Relaxed structures from a DFT study of an extra N atom in amorphous TiSi

They can include metastable forms, forms that only their symmetry keeps from distorting, and reference structures, such as a clean host or a free molecule. Many lattices were held, and may come from another functional. Learned potentials proposed many of the starting structures, and made any amorphous part.

A cell of the glass with one added N atom (1 N, 54 Si and 54 Ti atoms), relaxed in r2SCAN:
109
Lattice="11.8635 -0.1033 0.1679 -0.1041 11.6021 0.0226 0.1663 0.0246 11.7166" pbc="T T T"
Si 1.35 7.65 0.137
Si 2.912 4.519 0.273
Ti 10.52 7.333 0.278
Ti 3.137 9.591 0.352
Ti 1.006 3.139 0.942
Si 11.005 4.816 0.895
Si 10.239 9.739 0.873
Ti 9.237 2.84 0.952
Si 5.239 4.594 0.963
Ti 6.374 1.961 1.077
Si 4.427 0.172 1.24
Si 8.606 5.385 1.277
Ti 1.814 0.199 1.357
Si 6.495 10.609 1.365
Ti 8.018 8.222 1.694
Ti 8.914 -0.032 1.926
Ti 3.701 2.508 1.982
Si 11.074 1.681 2.134
Si 2.785 7.666 2.076
Ti 0.638 9.111 2.08
Ti 0.794 6.178 2.258
Si 6.522 6.089 2.505
Ti 5.166 8.311 2.521
Si 11.38 11.169 2.837
Ti 3.793 5.52 2.863
Si 9.976 6.618 2.874
Si 3.014 9.873 2.92
Si 5.759 3.568 3.182
Si 7.966 1.945 3.269
Si 1.886 3.98 3.351
Ti 11.204 4.01 3.447
Ti 9.81 9.351 3.455
Ti 5.933 0.442 3.631
Ti 1.13 1.703 3.711
Si 7.019 9.654 3.662
Si 3.301 0.58 3.829
Ti 8.225 4.411 3.805
Si 0.083 8.014 4.234
Ti 10.362 1.308 4.518
Ti 7.882 7.351 4.498
Si 8.36 11.301 4.569
Ti 2.669 7.814 4.736
Ti 1.134 10.502 4.653
Ti 3.84 2.97 4.809
Ti 5.632 5.696 4.869
Si 0.962 5.789 4.862
Si 5.444 8.145 5.096
Ti 4.278 10.247 5.133
Ti 10.351 5.997 5.43
Si 3.272 5.37 5.55
Si 9.832 3.549 5.597
Si 6.295 3.409 5.662
Si 9.824 8.554 5.705
Si 0.327 0.887 6.03
Ti 7.926 1.602 5.966
Ti 0.556 3.423 6.028
Si 7.86 5.336 6.224
Si 5.562 0.65 6.266
Ti 7.056 9.837 6.36
Ti 2.818 0.669 6.58
Ti 10.06 10.818 6.727
Ti 0.194 8.258 6.781
Si 2.531 9.631 6.775
Si 6.624 7.175 6.972
Si 10.16 1.754 7.147
Si 2.883 3.279 7.096
N 2.131 7.885 7.186
Ti 1.601 5.84 7.428
Ti 4.164 7.711 7.396
Ti 4.893 4.788 7.532
Ti 9.137 7.292 7.597
Si 0.64 10.677 7.636
Si 9.823 4.83 7.737
Si 4.829 10.631 7.966
Si 6.811 3.017 8.078
Ti 7.288 0.296 8.46
Ti 4.552 1.705 8.516
Si 8.651 9.727 8.471
Ti 0.128 1.351 8.607
Si 11.848 3.971 8.736
Ti 7.56 5.395 8.922
Ti 6.558 8.675 9.096
Si 11.304 6.913 9.161
Si 9.727 0.102 9.289
Ti 9.179 2.658 9.325
Ti 1.746 8.239 9.303
Si 3.223 5.764 9.364
Ti 2.358 3.32 9.534
Si 5.397 6.502 9.466
Ti 2.551 11.218 9.496
Ti 10.96 9.543 9.615
Si 4.1 9.021 9.743
Si 8.9 7.611 10.099
Si 6.416 1.901 10.214
Ti 5.163 4.088 10.299
Ti 9.814 5.154 10.415
Ti 0.994 5.551 10.601
Ti 5.441 11.122 10.58
Si 1.406 1.368 10.825
Si 11.432 3.027 10.826
Si 3.885 1.645 11.08
Ti 8.291 9.882 11.086
Si 8.274 0.827 11.191
Si 7.642 3.965 11.193
Si 0.856 10.02 11.295
Ti 10.914 0.528 11.511
Ti 6.961 6.539 11.519
Ti 3.988 6.874 11.637
Si 5.885 8.823 11.706

A cell of the glass after its guest was taken out (54 Si and 54 Ti atoms), relaxed in r2SCAN:
108
Lattice="11.8635 -0.1033 0.1679 -0.1041 11.6021 0.0226 0.1663 0.0246 11.7166" pbc="T T T"
Si 1.349 7.649 0.143
Ti 10.549 7.344 0.238
Ti 3.129 9.594 0.326
Si 2.893 4.529 0.372
Si 10.988 4.826 0.912
Si 10.23 9.745 0.871
Ti 9.224 2.855 0.954
Ti 0.972 3.132 0.963
Si 5.239 4.601 0.977
Ti 6.367 1.962 1.071
Si 4.424 0.167 1.235
Si 8.602 5.41 1.275
Si 6.486 10.606 1.349
Ti 1.818 0.193 1.36
Ti 8.024 8.231 1.688
Ti 8.895 -0.024 1.925
Ti 3.703 2.496 2.001
Si 11.044 1.676 2.148
Si 2.79 7.686 2.05
Ti 0.619 9.111 2.08
Ti 0.813 6.169 2.251
Si 6.521 6.106 2.499
Ti 5.17 8.311 2.496
Ti 3.782 5.53 2.89
Si 10.004 6.653 2.864
Si 3.012 9.903 2.899
Si 11.389 11.17 2.859
Si 5.754 3.561 3.194
Si 7.971 1.968 3.266
Si 1.878 3.977 3.34
Ti 11.206 4.011 3.455
Ti 9.777 9.403 3.497
Ti 5.93 0.469 3.627
Si 7.008 9.664 3.647
Ti 1.128 1.705 3.715
Ti 8.224 4.431 3.8
Si 3.304 0.588 3.862
Si 0.114 8.014 4.228
Ti 10.369 1.265 4.532
Ti 7.921 7.366 4.508
Ti 2.725 7.864 4.635
Si 8.338 11.313 4.564
Ti 1.133 10.494 4.675
Ti 3.813 3.026 4.824
Ti 5.657 5.686 4.864
Si 1.027 5.829 4.896
Si 5.472 8.147 5.067
Ti 4.294 10.238 5.131
Ti 10.387 5.95 5.409
Si 9.819 3.522 5.592
Si 3.313 5.52 5.623
Si 6.291 3.403 5.677
Si 9.984 8.498 5.701
Si 0.333 0.866 6.046
Ti 7.933 1.601 5.974
Ti 0.533 3.406 6.024
Si 7.882 5.35 6.222
Si 5.559 0.665 6.256
Ti 7.058 9.846 6.35
Ti 2.817 0.634 6.578
Ti 10.093 10.767 6.73
Ti 0.328 8.17 6.784
Si 2.558 9.571 6.833
Si 6.63 7.198 6.957
Si 2.852 3.25 7.124
Si 10.162 1.713 7.153
Ti 4.107 7.627 7.328
Ti 1.53 5.723 7.446
Ti 4.868 4.756 7.548
Ti 9.157 7.299 7.58
Si 0.667 10.621 7.636
Si 9.842 4.835 7.728
Si 4.819 10.638 7.941
Si 6.802 3.016 8.077
Ti 7.29 0.297 8.465
Ti 4.536 1.711 8.521
Si 8.644 9.708 8.473
Ti 0.136 1.315 8.617
Si 11.836 3.908 8.762
Ti 7.556 5.399 8.906
Si 11.339 6.893 9.139
Ti 6.52 8.69 9.063
Si 9.723 0.089 9.284
Ti 9.182 2.659 9.315
Si 3.174 5.897 9.305
Ti 1.688 8.253 9.344
Si 5.386 6.506 9.437
Ti 2.547 11.248 9.516
Ti 2.386 3.376 9.584
Ti 10.945 9.525 9.608
Si 4.065 9.008 9.701
Si 8.881 7.617 10.072
Si 6.404 1.915 10.213
Ti 5.129 4.109 10.312
Ti 9.806 5.16 10.414
Ti 0.982 5.525 10.633
Ti 5.429 11.124 10.558
Si 1.408 1.394 10.839
Si 11.413 3.016 10.848
Si 3.899 1.647 11.088
Ti 8.286 9.885 11.077
Si 8.268 0.832 11.182
Si 7.628 3.97 11.186
Si 0.829 10.013 11.302
Ti 10.913 0.529 11.505
Ti 6.952 6.546 11.505
Ti 3.98 6.865 11.623
Si 5.869 8.826 11.676

A cell of the glass with one added N atom (1 N, 54 Si and 54 Ti atoms), relaxed in r2SCAN:
109
Lattice="11.635 0.0696 -0.0182 0.0694 11.7844 0.1987 -0.0184 0.195 11.8567" pbc="T T T"
Si 9.146 1.93 0.296
Si 6.256 4.931 0.572
Ti 9.009 4.542 0.656
Ti 2.389 8.911 0.703
Si 4.332 1.46 0.884
Ti 2.156 5.925 0.892
Si 7.694 6.777 0.893
Ti 5.035 7.226 0.907
Si 11.644 8.043 0.908
Si 11.242 5.723 1.058
Ti 7.227 9.324 1.068
Ti 6.735 2.417 1.27
Si 11.001 3.012 1.263
Si 9.797 9.834 1.26
Si 4.731 9.866 1.283
Si 1.303 11.436 1.28
Ti 1.859 2.123 1.39
Si 8.084 11.688 1.568
Ti 10.583 0.477 1.962
Ti 4.476 3.909 2.125
Ti 9.604 7.413 2.408
Ti 0.363 9.671 2.727
N 11.607 2.236 2.768
Ti 5.933 11.619 2.922
Ti 7.158 5.349 3.009
Ti 3.094 10.833 2.958
Si 8.505 3.296 3.054
Si 3.787 1.429 3.175
Si 2.617 5.193 3.237
Si 2.553 8.185 3.196
Si 4.639 6.475 3.32
Si 7.295 7.867 3.418
Si 8.191 0.936 3.514
Ti 0.44 6.727 3.519
Ti 8.697 10.085 3.652
Ti 1.156 0.816 3.786
Ti 0.69 3.809 3.811
Si 9.96 5.088 3.893
Ti 4.968 8.908 3.879
Ti 6.114 2.448 4.014
Si 10.664 8.661 4.475
Ti 10.353 2.309 4.564
Si 5.338 4.663 4.638
Si 11.085 11.01 4.653
Ti 3.169 3.127 4.835
Ti 2.651 6.467 5.331
Ti 9.012 7.006 5.407
Ti 1.718 9.534 5.367
Ti 7.961 4.371 5.543
Si 9.285 0.29 5.65
Ti 5.933 6.906 5.646
Si 7.273 9.053 5.561
Si 4.428 10.641 5.607
Ti 6.879 11.537 5.62
Si 2.499 0.292 5.772
Si 4.714 1.285 5.768
Si 0.946 2.417 5.978
Si 7.427 2.075 6.162
Si 0.159 7.396 6.182
Ti 11.23 4.912 6.285
Si 4.018 8.433 6.623
Ti 9.6 9.693 6.665
Ti 4.975 3.665 6.939
Si 2.244 4.288 7.016
Ti 0.14 11.888 6.967
Si 9.685 2.798 7.147
Si 4.046 6.005 7.366
Si 6.803 5.623 7.522
Ti 6.007 9.954 7.714
Si 9.182 5.171 7.84
Si 7.75 7.918 7.794
Si 5.864 1.281 7.874
Ti 2.991 1.774 7.883
Si 0.391 9.398 7.883
Ti 2.927 10.474 7.948
Ti 8.34 0.2 7.992
Ti 2.057 7.471 8.091
Ti 7.373 3.318 8.341
Ti 10.323 7.467 8.383
Ti 0.455 2.834 8.508
Si 0.436 5.377 8.802
Ti 5.33 7.429 8.915
Si 10.576 0.721 9.068
Si 1.23 0.241 9.163
Si 9.621 9.871 9.243
Si 5.499 4.829 9.427
Si 4.689 11.697 9.427
Ti 2.946 4.903 9.46
Ti 9.623 3.152 9.808
Ti 7.819 5.988 9.926
Si 7.316 1.46 10.026
Si 2.161 9.406 10.071
Si 7.222 10.3 10.08
Ti 4.903 2.44 10.234
Si 2.235 2.391 10.35
Si 10.256 5.799 10.442
Ti 0.666 7.301 10.522
Si 3.27 7.314 10.715
Ti 4.746 9.514 10.654
Si 7.235 3.701 10.841
Si 6.829 8.066 10.823
Ti 9.123 11.635 11.112
Ti 11.616 1.471 11.228
Ti 0.582 4.227 11.173
Ti 9.435 8.214 11.236
Ti 11.626 10.435 11.266
Ti 3.022 11.73 11.332
Si 3.249 4.069 11.769
Ti 6.012 11.88 11.823

A cell of the glass with one added N atom (1 N, 54 Si and 54 Ti atoms), relaxed in r2SCAN:
109
Lattice="11.7049 -0.2435 0.2942 -0.2384 11.8014 0.0396 0.2898 0.0409 11.7197" pbc="T T T"
Ti 4.797 1.004 0.228
Ti 4.221 3.989 0.448
Si 8.786 2.531 0.532
Ti 10.284 4.691 0.677
Si 11.414 2.416 0.848
Si 5.288 6.33 0.86
Si 0.575 6.278 1.025
Si 3.176 10.694 0.952
Ti 9.988 0.31 1.077
Ti 10.145 7.644 1.224
Ti 7.248 4.828 1.411
Si 2.918 5.999 1.373
Si 5.621 10.444 1.449
Ti 1.462 0.345 1.462
Ti 4.102 8.394 1.558
Ti 1.316 8.736 1.757
Si 5.885 2.548 2.022
Si 3.385 2.139 2.111
Ti 1.364 3.76 2.134
Si 10.856 10.022 2.077
Ti 7.468 0.496 2.2
Si 6.793 7.616 2.245
Ti 8.299 9.732 2.395
Ti 9.382 2.782 2.972
Ti 4.847 0.391 3.19
Si 10.918 4.876 3.234
Si 11.52 1.316 3.401
Ti 4.989 6.23 3.404
Ti 8.784 6.288 3.358
Si 2.839 10.273 3.415
Si 11.321 7.265 3.536
Ti 1.625 6.028 3.604
Si 0.502 10.941 3.668
Si 9.54 -0.095 3.769
Ti 5.5 9.252 3.794
Ti 4.515 3.449 3.973
Si 6.937 4.553 3.993
Si 3.256 7.968 4.012
Ti 2.224 1.237 4.26
Si 6.79 1.932 4.267
Si 7.792 8.352 4.471
Ti 10.193 9.239 4.567
Si 6.675 11.269 4.798
Si 2.272 3.842 4.968
Ti 1.168 8.836 5.029
Si 9.159 4.358 5.132
Ti 11.502 3.234 5.192
N 1.047 5.143 5.464
Si 4.726 1.45 5.676
Ti 8.988 1.707 5.699
Si 5.072 5.152 5.675
Ti 4.106 10.593 5.749
Ti 11.081 6.153 5.795
Si 4.906 7.612 5.792
Ti 11.262 0.032 5.901
Ti 7.451 6.235 5.918
Ti 2.716 6.278 6.047
Ti 6.674 3.331 6.332
Si 8.748 10.605 6.425
Si 1.535 2.002 6.555
Si 9.091 8.121 6.6
Si 1.546 10.886 6.55
Ti 6.621 9.129 6.654
Ti 6.925 0.461 7.231
Ti 3.655 3.576 7.277
Si 10.965 2.147 7.427
Si 1.059 7.826 7.415
Ti 0.835 4.585 7.452
Ti 9.78 4.412 7.58
Ti 3.525 0.601 7.79
Ti 5.22 6.132 7.922
Si 9.572 0.235 8.153
Si 8.364 2.421 8.194
Si 7.401 4.897 8.171
Ti 3.492 8.527 8.151
Ti 10.719 9.442 8.176
Si 5.13 10.416 8.156
Ti 0.51 0.297 8.408
Si 10.749 6.653 8.444
Si 2.633 6.061 8.612
Ti 8.271 7.176 8.75
Si 1.448 9.87 8.911
Si 1.64 2.411 9
Ti 6.025 2.97 9.09
Si 5.928 8.149 9.25
Ti 7.744 10.081 9.166
Si 5.598 0.452 9.52
Si 4.234 4.673 9.711
Si 3.849 2.248 9.823
Si 11.086 4.887 9.916
Ti 10.729 2.316 10.044
Ti 8.661 4.04 10.238
Ti 0.755 7.377 10.151
Ti 8.046 1.006 10.33
Si 9.967 11.261 10.328
Ti 6.501 5.596 10.444
Ti 2.644 11.694 10.418
Si 9.652 8.603 10.531
Ti 1.688 4.518 10.66
Ti 3.949 6.996 10.705
Ti 5.033 10.025 10.779
Si 0.568 0.795 10.873
Si 2.61 9.108 10.967
Ti 0.095 10.069 11.063
Si 8.909 6.331 11.299
Si 6.759 3.015 11.474
Ti 7.149 8.282 11.529
Si 2.537 2.32 11.764
Si 7.867 10.713 11.768
